Relaxed structures: Fm-3m KBr(100) on Pc Ag2ZnSiS4(010)

7 cells of KBr(100) on 3 of Ag2ZnSiS4(010), with [013] along [001]; the film is strained by +3.2% and −2.5% in the plane and +0.2% along its normal. The learned potential PET-MAD placed the film on the substrate, for up to three pairs of terminations. DFT then relaxed up to 6 Å on each side of the interface, with the rest of the substrate held and the rest of the film rigid, and the same atoms of each slab alone.

The interface (36 Ag, 42 Br, 42 K, 72 S, 18 Si and 18 Zn atoms), relaxed in r2SCAN+rVV10:
228
Lattice="6.3372 7.8577 0 -12.869 7.8577 0 0 0 50.4" pbc="T T F"
S -9.111 6.219 6.692
S -2.709 6.219 6.692
S 3.693 6.219 6.692
S -2.361 1.838 7.016
S -8.828 9.695 7.016
S -2.426 9.695 7.016
Ag -6.874 5.83 7.571
Ag -0.472 5.83 7.571
S -11.786 7.921 7.619
S -5.384 7.921 7.619
S 1.018 7.921 7.619
Ag -6.939 13.687 7.571
Zn -0.246 1.883 7.756
Si -9.63 7.889 7.831
Si -3.228 7.889 7.831
Si 3.174 7.889 7.831
Zn -6.713 9.741 7.756
Zn -0.311 9.741 7.756
Ag -3.052 4.118 8.045
Ag -9.519 11.976 8.045
Ag -3.117 11.976 8.045
S -5.655 3.829 8.389
S 0.747 3.829 8.389
S -5.72 11.687 8.389
S -9.016 7.838 9.918
S -2.614 7.838 9.918
S 3.788 7.838 9.918
Ag -6.467 7.834 9.972
Ag -0.065 7.834 9.972
Ag -6.532 15.692 9.972
Si -6.394 3.986 10.395
Si 0.008 3.986 10.395
Si -6.459 11.844 10.395
S -2.123 4.074 10.464
S -8.59 11.932 10.464
S -2.188 11.932 10.464
S -5.551 5.757 11.219
S 0.851 5.757 11.219
Zn -9.613 5.993 11.17
Zn -3.211 5.993 11.17
Zn 3.191 5.993 11.17
Ag -9.783 9.839 11.229
Ag -3.38 9.839 11.229
Ag 3.022 9.839 11.229
S -5.616 13.615 11.219
S 0.596 2.172 11.364
S -5.871 10.03 11.364
S 0.531 10.03 11.364
S -9.026 6.128 13.441
S -2.624 6.128 13.441
S 3.778 6.128 13.441
S -2.348 1.79 13.598
Zn -0.024 2.027 13.614
Ag -6.543 5.905 13.575
Ag -0.141 5.905 13.575
S -8.815 9.647 13.598
S -2.413 9.647 13.598
Zn -6.491 9.884 13.614
Zn -0.089 9.884 13.614
Ag -6.608 13.762 13.575
S -11.778 7.997 14.366
S -5.376 7.997 14.366
S 1.026 7.997 14.366
Si -9.652 7.895 14.466
Si -3.25 7.895 14.466
Si 3.152 7.895 14.466
Ag -3.233 3.929 14.669
Ag 3.169 3.929 14.669
Ag -3.298 11.786 14.669
S -5.754 3.872 14.841
S 0.648 3.872 14.841
S -5.819 11.729 14.841
S -8.988 7.801 16.492
S -2.586 7.801 16.492
S 3.816 7.801 16.492
Ag 0 0 16.664
Ag -6.467 7.857 16.664
Ag -0.065 7.857 16.664
Si -6.419 3.966 16.868
Si -0.017 3.966 16.868
Si -6.484 11.823 16.868
S -2.143 4.068 16.967
S -8.609 11.926 16.967
S -2.207 11.926 16.967
S -5.581 5.719 17.735
S 0.821 5.719 17.735
Zn -9.659 5.955 17.72
Zn -3.257 5.955 17.72
Zn 3.145 5.955 17.72
S -5.646 13.576 17.735
Ag -9.777 9.834 17.758
Ag -3.375 9.834 17.758
Ag 3.027 9.834 17.758
S 0.61 2.199 17.892
S -5.857 10.057 17.892
S 0.545 10.057 17.892
S -9.068 6.12 19.978
S -2.634 6.14 19.958
S 3.751 6.108 20
S -2.324 1.802 20.119
Zn 0 2.057 20.148
Ag -0.163 5.948 20.099
Ag -6.586 5.973 20.079
S -8.806 9.711 20.128
Zn -0.102 9.914 20.147
Ag -6.63 13.831 20.085
S -2.439 9.678 20.158
Zn -6.455 9.934 20.162
S 1.038 8.026 20.846
Si -9.645 7.937 20.943
S -11.773 8.027 20.916
S -5.386 8.02 20.881
Si -3.262 7.894 21
Si 3.159 7.923 20.984
Ag -3.321 3.936 21.139
S -5.834 3.924 21.328
S 0.658 3.917 21.324
Ag -9.663 11.792 21.413
S -5.884 11.798 21.406
Ag -3.326 11.767 21.381
S -2.585 7.745 23.022
S -8.929 7.788 22.958
S 3.815 7.769 23.021
Ag -0.051 7.965 23.157
Ag -6.369 7.821 23.252
Ag -12.823 7.874 23.298
Si -6.366 3.922 23.409
Si -0.071 3.943 23.355
S -2.21 3.975 23.424
Si -6.46 11.771 23.493
Zn -3.555 13.676 23.502
Zn 2.858 5.789 23.602
Ag -10.102 9.821 23.735
S -2.192 11.894 23.711
Ag -3.604 9.856 23.84
S -8.616 11.863 23.814
S 0.697 5.747 24.218
Zn -3.283 5.841 24.204
S -5.584 5.677 24.311
Ag 2.961 9.793 24.349
S -5.634 13.556 24.363
S 0.476 2.253 24.467
S -5.957 10.005 24.487
S 0.48 10.058 24.462
Br -2.665 6.181 26.593
K 0.228 7.809 27.09
Br 3.119 9.413 27.125
K -5.514 4.281 27.214
K -0.477 3.277 27.289
K 4.943 6.613 27.342
Br -7.292 7.163 27.333
K -8.954 10.051 27.283
Br 2.185 5.053 27.444
Br -11.57 8.255 27.404
K -4.689 8.967 27.361
Br -1.88 10.405 27.413
K -3.595 13.249 27.376
Br -6.336 11.737 27.658
Br -0.746 3.313 30.533
Br -5.273 4.352 30.49
Br 0.146 7.74 30.454
K 2.902 9.408 30.541
K 2.053 4.943 30.625
K -2.583 6.077 30.596
Br 4.747 6.682 30.621
K -7.201 7.186 30.582
K -11.702 8.297 30.613
Br -4.432 8.801 30.604
Br -9.011 9.995 30.614
K -1.719 10.538 30.613
Br -3.542 13.322 30.642
K -6.294 11.681 30.733
K -0.72 3.251 33.867
K -5.302 4.374 33.867
Br 2.01 4.935 33.867
Br -2.572 6.058 33.867
K 4.74 6.619 33.867
Br -7.154 7.18 33.867
K 0.157 7.741 33.867
Br -11.737 8.303 33.867
K -4.425 8.864 33.867
Br 2.887 9.425 33.867
K -9.007 9.986 33.867
Br -1.695 10.548 33.867
Br -6.277 11.67 33.867
K -3.547 13.354 33.867
Br -0.72 3.251 37.147
Br -5.302 4.374 37.147
K 2.01 4.935 37.147
K -2.572 6.058 37.147
Br 4.74 6.619 37.147
K -7.154 7.18 37.147
Br 0.157 7.741 37.147
K -11.737 8.303 37.147
Br -4.425 8.864 37.147
K 2.887 9.425 37.147
Br -9.007 9.986 37.147
K -1.695 10.548 37.147
K -6.277 11.67 37.147
Br -3.547 13.354 37.147
K -0.712 3.258 40.429
K -5.294 4.38 40.429
Br 2.016 4.944 40.415
Br -2.566 6.066 40.415
K 4.748 6.625 40.429
Br -7.148 7.189 40.415
K 0.166 7.748 40.429
Br -11.73 8.311 40.415
K -4.417 8.87 40.429
Br 2.894 9.434 40.415
K -8.999 9.993 40.429
Br -1.689 10.557 40.415
Br -6.271 11.679 40.415
K -3.539 13.361 40.429
Br -0.718 3.258 43.703
Br -5.301 4.38 43.703
K 2.011 4.939 43.674
K -2.571 6.062 43.674
Br 4.741 6.625 43.703
K -7.153 7.184 43.674
Br 0.159 7.748 43.703
K -11.735 8.307 43.674
Br -4.423 8.871 43.703
K 2.889 9.429 43.674
Br -9.005 9.993 43.703
K -1.693 10.552 43.674
K -6.275 11.674 43.674
Br -3.546 13.361 43.703

The strained slab of Fm-3m KBr(100) alone (42 Br and 42 K atoms), relaxed in r2SCAN+rVV10:
84
Lattice="6.3372 7.8577 0 -12.869 7.8577 0 0 0 30.24" pbc="T T F"
K -0.721 3.25 6.95
Br 2.007 4.939 6.927
Br -2.573 6.064 6.929
Br -7.147 7.188 6.924
Br -11.735 8.303 6.929
Br 2.89 9.425 6.93
Br -1.692 10.551 6.93
Br -6.276 11.682 6.922
K -5.298 4.372 6.956
K 4.742 6.607 6.964
K 0.161 7.736 6.958
K -4.422 8.875 6.954
K -9.004 9.987 6.955
K -3.537 13.353 6.959
Br -0.721 3.258 10.212
Br -5.301 4.382 10.214
K 2.013 4.935 10.2
K -2.572 6.063 10.203
Br 4.74 6.625 10.219
K -7.15 7.181 10.198
Br 0.157 7.746 10.216
K -11.736 8.308 10.197
Br -4.427 8.874 10.214
K 2.887 9.426 10.201
Br -9.006 9.996 10.215
K -1.692 10.55 10.201
K -6.274 11.677 10.195
Br -3.544 13.36 10.212
K -0.721 3.249 13.482
K -5.303 4.372 13.482
Br 2.009 4.933 13.482
Br -2.573 6.055 13.482
K 4.739 6.617 13.482
Br -7.155 7.178 13.482
K 0.156 7.739 13.482
Br -11.738 8.3 13.482
K -4.426 8.862 13.482
Br 2.886 9.423 13.482
K -9.008 9.984 13.482
Br -1.696 10.545 13.482
Br -6.278 11.668 13.482
K -3.548 13.352 13.482
Br -0.721 3.249 16.761
Br -5.303 4.372 16.761
K 2.009 4.933 16.761
K -2.573 6.055 16.761
Br 4.739 6.617 16.761
K -7.155 7.178 16.761
Br 0.156 7.739 16.761
K -11.738 8.3 16.761
Br -4.426 8.862 16.761
K 2.886 9.423 16.761
Br -9.008 9.984 16.761
K -1.696 10.545 16.761
K -6.278 11.668 16.761
Br -3.548 13.352 16.761
K -0.713 3.256 20.044
K -5.295 4.378 20.044
Br 2.015 4.942 20.03
Br -2.567 6.064 20.03
K 4.747 6.623 20.044
Br -7.149 7.187 20.03
K 0.165 7.746 20.044
Br -11.731 8.309 20.03
K -4.418 8.868 20.044
Br 2.893 9.432 20.03
K -9 9.991 20.044
Br -1.69 10.554 20.03
Br -6.272 11.677 20.03
K -3.54 13.358 20.044
Br -0.719 3.256 23.318
Br -5.302 4.378 23.318
K 2.01 4.937 23.289
K -2.572 6.059 23.289
Br 4.74 6.623 23.318
K -7.154 7.182 23.289
Br 0.158 7.746 23.318
K -11.736 8.305 23.289
Br -4.424 8.868 23.318
K 2.888 9.427 23.289
Br -9.006 9.991 23.318
K -1.694 10.549 23.289
K -6.276 11.672 23.289
Br -3.546 13.358 23.318
